Relaxed crystal structures

Na5AlO4 (Pmmn), relaxed in PBE:
{"group": "Pmmn", "origin": 1, "cell": {"a": 7.341, "b": 7.094, "c": 5.43}, "sites": [["Al", "2a", 0, 0, 0.2178], ["Na", "8g", 0.3079, 0.2629, 0.2593], ["Na", "2b", 0, 0.5, 0.1775], ["O", "4f", 0.2079, 0, 0.0346], ["O", "4e", 0, 0.2148, 0.3986]]}

Na2BeO2 (Ibam), relaxed in PBE:
{"group": "Ibam", "cell": {"a": 5.153, "b": 9.174, "c": 4.483}, "sites": [["Be", "4a", 0, 0, 0.25], ["Na", "8j", 0.1467, 0.3481, 0], ["O", "8j", 0.176, 0.0948, 0]]}

Na5BO4 (Pmmn), relaxed in PBE:
{"group": "Pmmn", "origin": 1, "cell": {"a": 7.047, "b": 6.624, "c": 5.361}, "sites": [["B", "2a", 0, 0, 0.2161], ["Na", "8g", 0.3092, 0.2642, 0.2639], ["Na", "2b", 0, 0.5, 0.1512], ["O", "4f", 0.1803, 0, 0.0511], ["O", "4e", 0, 0.1925, 0.379]]}

Na3BO3 (Cmcm), relaxed in PBE:
{"group": "Cmcm", "cell": {"a": 7.787, "b": 9.425, "c": 4.69}, "sites": [["B", "4c", 0, 0.2906, 0.25], ["O", "4c", 0, 0.1397, 0.25], ["O", "8g", 0.1574, 0.3611, 0.25], ["Na", "8g", 0.2918, 0.1118, 0.25], ["Na", "4c", 0, 0.8976, 0.25]]}

Na6Be2O5 (P-1), relaxed in PBE:
{"group": "P-1", "cell": {"a": 5.692, "b": 5.731, "c": 5.814, "alpha": 61.76, "beta": 87.16, "gamma": 87.58}, "sites": [["O", "1a", 0, 0, 0], ["Be", "2i", 0.1862, 0.2, -0.0028], ["O", "2i", 0.2842, 0.1615, 0.2581], ["O", "2i", 0.2626, 0.4356, 0.731], ["Na", "2i", -0.0013, 0.7687, 0.4624], ["Na", "2i", 0.499, 0.2292, 0.5427], ["Na", "2i", 0.6894, 0.3478, 0.0022]]}
